Relaxed structures from a DFT study of these cases:
- the reaction MoO2Cl2 → MoO2Cl* + Cl* at a full inhibitor layer of (dimethylamino)trimethylsilane (bound by SiMe3(NMe2) → SiC5H14N* + ½ H2; 2.0 per nm²) on bare W(110)
- MoO2Cl2 adsorbed on a full inhibitor layer of (dimethylamino)trimethylsilane (bound by SiMe3(NMe2) → SiC5H14N* + ½ H2; 2.0 per nm²), less one molecule per cell, on bare W(110)
- MoO2Cl2 adsorbed on a full inhibitor layer of (dimethylamino)trimethylsilane (bound by SiMe3(NMe2) → SiC5H14N* + ½ H2; 2.0 per nm²) on bare W(110)

They can include metastable forms and reference structures, such as a clean host or a free molecule. Learned potentials proposed many of the starting structures, and made any amorphous part.

A slab (C10Cl2H28MoN2O2Si2W84), relaxed in r2SCAN+rVV10 with the first 42 atoms held:
131
Lattice="12.9382 0 0 -5.9863 11.47 0 0 0 25" pbc="T T F"
W 3.862 0.273 6
W 11.586 0.819 6
W 6.373 1.365 6
W 1.159 1.912 6
W 8.883 2.458 6
W 3.669 3.004 6
W -1.545 3.55 6
W 6.179 4.096 6
W 0.965 4.643 6
W 8.69 5.189 6
W 3.476 5.735 6
W -1.738 6.281 6
W 5.986 6.827 6
W 0.772 7.374 6
W 8.497 7.92 6
W 3.283 8.466 6
W -1.931 9.012 6
W 5.793 9.558 6
W 0.579 10.104 6
W -4.635 10.651 6
W 3.09 11.197 6
W 0 0 8.235
W 7.724 0.546 8.235
W 2.51 1.092 8.235
W 10.235 1.639 8.235
W 5.021 2.185 8.235
W -0.193 2.731 8.235
W 7.531 3.277 8.235
W 2.317 3.823 8.235
W 10.042 4.37 8.235
W 4.828 4.916 8.235
W -0.386 5.462 8.235
W 7.338 6.008 8.235
W 2.124 6.554 8.235
W -3.09 7.101 8.235
W 4.635 7.647 8.235
W -0.579 8.193 8.235
W 7.145 8.739 8.235
W 1.931 9.285 8.235
W -3.283 9.832 8.235
W 4.441 10.378 8.235
W -0.772 10.924 8.235
W 11.559 0.84 10.443
W 5.809 9.555 10.45
W 3.875 0.243 10.463
W 6.369 1.378 10.452
W 1.15 1.902 10.499
W 8.878 2.465 10.484
W 3.667 2.991 10.465
W -1.539 3.561 10.465
W 6.186 4.121 10.469
W 0.957 4.628 10.481
W 8.685 5.195 10.485
W 3.472 5.73 10.467
W -1.746 6.264 10.471
W 5.987 6.836 10.477
W 0.778 7.379 10.489
W 8.495 7.932 10.509
W 3.279 8.463 10.475
W -1.931 9.001 10.468
W 0.585 10.101 10.479
W -4.61 10.66 10.477
W 3.066 11.178 10.461
W 10.203 1.636 12.57
W 5.092 2.19 12.593
W 2.324 3.835 12.624
W 4.818 4.915 12.609
W -0.397 5.43 12.629
W 2.121 6.527 12.628
W -3.089 7.056 12.619
W 4.607 7.667 12.599
W -0.591 8.177 12.601
W 4.396 10.345 12.598
W -0.741 10.916 12.586
W 6.902 11.461 12.626
W 7.755 0.509 12.656
W 2.639 1.119 12.747
W -0.194 2.732 12.725
W 7.559 3.264 12.652
W 10.005 4.361 12.723
W 7.133 8.791 12.664
W 7.319 6.057 12.754
W 1.881 9.211 12.808
W -3.289 9.802 12.812
O -0.178 1.302 14.206
C 9.396 0.264 14.313
H 4.159 10.87 14.53
C 8.961 3.703 14.624
O 2.417 1.189 14.667
H 7.94 3.189 14.682
H 9.945 1.078 14.837
Mo -4.818 11.291 14.804
H 5.089 5.692 15.073
N 7.187 5.975 15.115
H 9.572 2.96 15.152
H -2.629 7.013 15.178
N 1.935 9.317 15.165
H 5.673 0.24 15.287
H 6.018 4.197 15.324
H 6.186 7.825 15.328
H -0.19 9.346 15.334
Cl -2.941 9.804 15.296
H 2.902 7.457 15.427
H 7.954 7.942 15.38
H 0.561 7.751 15.521
H 3.997 8.849 15.461
C 5.972 5.257 15.573
Si 2.151 11.08 15.594
C 7.099 7.341 15.686
Si 8.676 5.146 15.757
C 3.015 8.489 15.772
C 0.663 8.814 15.754
C 6.501 0.441 15.968
H 6.654 1.524 15.957
C -2.869 6.352 16.017
H -1.961 5.772 16.213
Cl 6.718 10.456 16.505
H 5.832 5.374 16.654
H 7.061 7.312 16.783
H 0.664 8.94 16.845
H -3.072 6.984 16.887
H 2.95 8.515 16.865
H 6.202 0.153 16.982
H 4.084 10.831 17.187
C 3.057 11.196 17.229
H 9.08 0.783 17.514
H 7.548 3.677 17.461
C 8.286 4.482 17.472
H 9.209 4.075 17.897
H 2.525 10.67 18.027
H 7.934 5.256 18.158

A slab (C10Cl2H28MoN2O2Si2W84), relaxed in r2SCAN+rVV10 with the first 42 atoms held:
131
Lattice="12.9382 0 0 -5.9863 11.47 0 0 0 25" pbc="T T F"
W 3.862 0.273 6
W 11.586 0.819 6
W 6.373 1.365 6
W 1.159 1.912 6
W 8.883 2.458 6
W 3.669 3.004 6
W -1.545 3.55 6
W 6.179 4.096 6
W 0.965 4.643 6
W 8.69 5.189 6
W 3.476 5.735 6
W -1.738 6.281 6
W 5.986 6.827 6
W 0.772 7.374 6
W 8.497 7.92 6
W 3.283 8.466 6
W -1.931 9.012 6
W 5.793 9.558 6
W 0.579 10.104 6
W -4.635 10.651 6
W 3.09 11.197 6
W 0 0 8.235
W 7.724 0.546 8.235
W 2.51 1.092 8.235
W 10.235 1.639 8.235
W 5.021 2.185 8.235
W -0.193 2.731 8.235
W 7.531 3.277 8.235
W 2.317 3.823 8.235
W 10.042 4.37 8.235
W 4.828 4.916 8.235
W -0.386 5.462 8.235
W 7.338 6.008 8.235
W 2.124 6.554 8.235
W -3.09 7.101 8.235
W 4.635 7.647 8.235
W -0.579 8.193 8.235
W 7.145 8.739 8.235
W 1.931 9.285 8.235
W -3.283 9.832 8.235
W 4.441 10.378 8.235
W -0.772 10.924 8.235
W -1.568 3.576 10.43
W 3.887 0.256 10.453
W 11.599 0.83 10.47
W 6.366 1.359 10.47
W 1.177 1.921 10.489
W 8.864 2.455 10.47
W 3.667 2.974 10.479
W 6.175 4.113 10.472
W 0.946 4.643 10.46
W 8.677 5.188 10.488
W 3.464 5.712 10.473
W -1.753 6.272 10.467
W 5.978 6.834 10.462
W 0.775 7.371 10.477
W 8.48 7.91 10.476
W 3.287 8.467 10.466
W -1.923 9.014 10.466
W 5.801 9.568 10.471
W 0.596 10.11 10.504
W -4.621 10.682 10.488
W 3.086 11.178 10.488
W 10.258 1.63 12.581
W 5.097 2.185 12.583
W -0.229 2.743 12.603
W 4.832 4.924 12.612
W 2.126 6.522 12.595
W -3.118 7.08 12.625
W 4.596 7.673 12.596
W -0.599 8.143 12.595
W 7.12 8.77 12.609
W -3.3 9.79 12.583
W 4.42 10.373 12.622
W 7.555 3.255 12.651
W 9.968 4.37 12.686
W -0.385 5.459 12.659
W 7.297 6.069 12.731
W -0.773 10.891 12.711
W 0.025 0.051 12.754
W 7.715 0.5 12.75
W 2.609 1.021 12.791
W 2.356 3.84 12.823
W 1.893 9.184 12.802
C 9.501 0.375 14.11
C 8.898 3.789 14.615
H -1.76 10.605 14.613
H 3.846 10.891 14.596
O 2.711 1.019 14.725
Mo 1.187 2.129 14.721
H 7.896 3.251 14.711
O 2.221 3.711 14.749
H 9.737 1.104 14.903
Cl -0.699 4.094 14.877
Si 0.915 10.874 14.932
H 5.02 5.687 15.043
H -2.906 7.332 15.032
H -0.396 8.232 14.979
H 9.545 3.074 15.14
N 7.107 6.063 15.09
N 1.551 9.12 15.071
Cl 12.768 0.161 15.336
H 6.018 4.24 15.331
H 5.996 7.847 15.314
H 7.754 8.087 15.259
H 0.926 7.128 15.407
C -0.941 10.793 15.353
C 0.549 8.146 15.539
C 5.922 5.302 15.555
C 6.96 7.436 15.634
Si 8.633 5.282 15.696
H 3.544 9.572 15.711
H 4.771 0.28 15.796
H 3.092 7.872 15.77
C -3.002 6.612 15.863
C 2.731 8.891 15.937
H -2.021 6.156 16.005
H -1.099 9.999 16.086
C 7.487 0.26 16.517
H 7.206 1.315 16.451
H 5.768 5.436 16.632
H 0.314 8.311 16.6
H 8.564 0.21 16.672
H 6.988 7.429 16.732
H -3.231 7.212 16.752
H 2.456 9.009 16.991
H 0.997 11.303 17.39
H 7.629 3.859 17.507
C 8.34 4.686 17.455
H 9.291 4.323 17.856
H 7.992 5.48 18.122

A slab (C10Cl2H28MoN2O2Si2W84), relaxed in r2SCAN+rVV10 with the first 42 atoms held:
131
Lattice="12.9382 0 0 -5.9863 11.47 0 0 0 25" pbc="T T F"
W 3.862 0.273 6
W 11.586 0.819 6
W 6.373 1.365 6
W 1.159 1.912 6
W 8.883 2.458 6
W 3.669 3.004 6
W -1.545 3.55 6
W 6.179 4.096 6
W 0.965 4.643 6
W 8.69 5.189 6
W 3.476 5.735 6
W -1.738 6.281 6
W 5.986 6.827 6
W 0.772 7.374 6
W 8.497 7.92 6
W 3.283 8.466 6
W -1.931 9.012 6
W 5.793 9.558 6
W 0.579 10.104 6
W -4.635 10.651 6
W 3.09 11.197 6
W 0 0 8.235
W 7.724 0.546 8.235
W 2.51 1.092 8.235
W 10.235 1.639 8.235
W 5.021 2.185 8.235
W -0.193 2.731 8.235
W 7.531 3.277 8.235
W 2.317 3.823 8.235
W 10.042 4.37 8.235
W 4.828 4.916 8.235
W -0.386 5.462 8.235
W 7.338 6.008 8.235
W 2.124 6.554 8.235
W -3.09 7.101 8.235
W 4.635 7.647 8.235
W -0.579 8.193 8.235
W 7.145 8.739 8.235
W 1.931 9.285 8.235
W -3.283 9.832 8.235
W 4.441 10.378 8.235
W -0.772 10.924 8.235
W 3.887 0.26 10.445
W -1.569 3.575 10.433
W 11.585 0.832 10.475
W 6.372 1.375 10.456
W 1.163 1.896 10.488
W 8.876 2.459 10.473
W 3.658 2.977 10.48
W 6.178 4.115 10.473
W 0.949 4.634 10.477
W 8.68 5.194 10.488
W 3.467 5.718 10.468
W -1.746 6.275 10.476
W 5.978 6.838 10.464
W 0.776 7.368 10.493
W 8.482 7.915 10.478
W 3.283 8.467 10.476
W -1.928 9.006 10.463
W 5.815 9.578 10.468
W 0.59 10.097 10.485
W -4.615 10.678 10.482
W 3.075 11.179 10.472
W 10.231 1.64 12.583
W 5.106 2.168 12.59
W -0.247 2.767 12.614
W 7.554 3.259 12.648
W 4.825 4.913 12.596
W 2.121 6.536 12.61
W -3.115 7.088 12.629
W 4.591 7.665 12.594
W -0.595 8.178 12.625
W 7.124 8.783 12.614
W -3.279 9.798 12.597
W 4.417 10.358 12.614
W -0.733 10.89 12.588
W 7.758 0.495 12.655
W 2.341 3.797 12.722
W 9.961 4.382 12.687
W -0.394 5.467 12.68
W 7.297 6.073 12.736
W 2.639 1.036 12.798
W 1.878 9.214 12.829
W -0.017 0.045 12.882
C 9.389 0.28 14.307
H 4.167 10.9 14.531
C 8.903 3.798 14.621
O 2.729 0.972 14.733
Mo 1.098 1.921 14.729
H 7.876 3.307 14.705
O -0.008 0.385 14.812
H 9.935 1.12 14.805
Cl -0.658 3.909 14.928
H 5.05 5.793 15.092
N 7.145 6.094 15.104
H -2.839 7.315 15.091
H 9.523 3.064 15.152
Cl 2.522 3.94 15.236
N 1.92 9.331 15.19
H 5.994 4.31 15.346
H 6.103 7.921 15.293
H 7.867 8.092 15.277
H 5.712 0.305 15.362
H 3.963 8.801 15.449
H -0.203 9.41 15.377
H 2.83 7.443 15.454
C 5.942 5.372 15.586
C 7.042 7.474 15.638
H 0.512 7.8 15.552
Si 2.174 11.095 15.602
Si 8.657 5.287 15.71
C 2.98 8.474 15.788
C 0.641 8.859 15.791
C -2.947 6.58 15.903
C 6.555 0.486 16.03
H 6.734 1.566 16.017
H -1.975 6.094 16.014
H 5.816 5.495 16.669
H 7.044 7.472 16.737
H -3.148 7.156 16.812
H 2.934 8.508 16.882
H 0.661 8.978 16.883
H 6.27 0.205 17.05
H 4.167 10.804 17.115
C 3.149 11.186 17.207
H 9.205 0.771 17.493
H 7.621 3.852 17.498
C 8.342 4.672 17.46
H 9.288 4.296 17.863
H 2.653 10.664 18.03
H 7.997 5.46 18.135
